Relaxed structures: Fm-3m Al(111) on P6/mmm NbAu2(10-10)

4 cells of Al(111) on 2 of NbAu2(10-10), with [1-10] along [1-213]; the film is strained by −2.8% and −4.5% in the plane and +2.9% along its normal. The learned potential PET-MAD placed the film on the substrate, for up to three pairs of terminations. DFT then relaxed up to 6 Å on each side of the interface, with the rest of the substrate held and the rest of the film rigid, and the same atoms of each slab alone.

The interface (Al24Au12Nb6), relaxed in r2SCAN+rVV10:
42
Lattice="2.7335 4.6504 0 -2.7335 4.6504 0 0 0 38.4" pbc="T T F"
Au -1.356 4.651 6.85
Au 1.377 4.651 6.85
Au -1.362 2.325 8.213
Au -1.362 6.975 8.213
Nb -2.729 4.655 9.496
Nb 0.005 4.655 9.496
Au 1.366 2.326 10.887
Au 1.366 6.976 10.887
Au -1.367 4.65 12.177
Au 1.367 4.65 12.177
Nb 0.002 2.328 13.556
Nb -0.007 6.978 13.556
Au -1.37 4.655 14.854
Au 1.363 4.655 14.854
Au 1.362 2.331 16.223
Au 1.362 6.981 16.221
Nb -0.006 4.658 17.546
Nb 2.727 4.658 17.546
Al 1.359 2.327 18.772
Al 1.359 6.977 18.77
Al -1.373 4.648 19.955
Al 1.36 4.649 19.955
Al 1.359 2.337 21.719
Al 1.359 6.987 21.72
Al -0.008 0.023 22.233
Al -0.008 4.673 22.233
Al -0.008 3.066 24.429
Al -1.375 5.391 24.429
Al 1.359 5.391 24.429
Al -0.008 7.717 24.429
Al -0.008 1.516 26.793
Al -1.375 3.841 26.793
Al 1.359 3.841 26.793
Al -0.008 6.167 26.793
Al -0.006 4.605 29.159
Al -1.372 6.93 29.159
Al 1.361 6.93 29.159
Al -0.006 9.255 29.159
Al -0.008 3.052 31.536
Al -1.375 5.377 31.536
Al 1.359 5.377 31.536
Al -0.008 7.702 31.536

The strained slab of Fm-3m Al(111) alone (Al24), relaxed in r2SCAN+rVV10:
24
Lattice="2.7335 4.6504 0 -2.7335 4.6504 0 0 0 25.6" pbc="T T F"
Al -0.013 1.579 6.843
Al -1.38 3.904 6.843
Al 1.353 3.904 6.843
Al -0.014 6.229 6.843
Al -0.013 0.039 9.252
Al -1.379 2.364 9.252
Al 1.354 2.364 9.252
Al -0.013 4.69 9.252
Al -0.012 3.124 11.614
Al -1.379 5.449 11.614
Al 1.355 5.449 11.614
Al -0.012 7.774 11.614
Al -0.012 1.574 13.978
Al -1.378 3.899 13.978
Al 1.355 3.899 13.978
Al -0.012 6.224 13.978
Al 1.357 2.337 16.344
Al -0.01 4.662 16.344
Al 2.724 4.662 16.344
Al 1.357 6.988 16.344
Al -0.012 3.11 18.721
Al -1.379 5.435 18.721
Al 1.355 5.435 18.721
Al -0.012 7.76 18.721

The interface (Al24Au12Nb6), relaxed in r2SCAN+rVV10:
42
Lattice="2.7335 4.6504 0 -2.7335 4.6504 0 0 0 38.4" pbc="T T F"
Au -1.362 2.32 6.896
Au -1.362 6.971 6.896
Nb -2.733 4.649 8.269
Nb 0.001 4.649 8.269
Au -1.363 2.323 9.611
Au -1.363 6.974 9.611
Au -1.366 4.649 10.93
Au 1.367 4.649 10.93
Nb 0 2.325 12.266
Nb 0 6.976 12.266
Au -1.368 4.651 13.599
Au 1.366 4.651 13.599
Au -1.368 2.326 14.942
Au 1.366 2.326 14.942
Nb -0.003 4.651 16.252
Nb 2.729 4.651 16.252
Au 1.363 2.322 17.639
Au 1.363 6.972 17.64
Al -1.372 4.644 18.869
Al 1.361 4.644 18.87
Al -0.007 2.308 19.887
Al -0.008 6.959 19.886
Al -0.012 4.652 21.555
Al 2.721 4.651 21.556
Al 1.355 2.332 22.183
Al 1.355 6.983 22.183
Al -0.012 3.023 24.406
Al -1.379 5.348 24.406
Al 1.354 5.348 24.406
Al -0.012 7.674 24.406
Al -0.012 1.473 26.77
Al -1.379 3.798 26.77
Al 1.354 3.798 26.77
Al -0.012 6.123 26.77
Al -0.01 4.562 29.137
Al -1.377 6.887 29.137
Al 1.356 6.887 29.137
Al -0.01 9.212 29.137
Al -0.013 3.009 31.514
Al -1.38 5.334 31.514
Al 1.354 5.334 31.514
Al -0.013 7.659 31.514
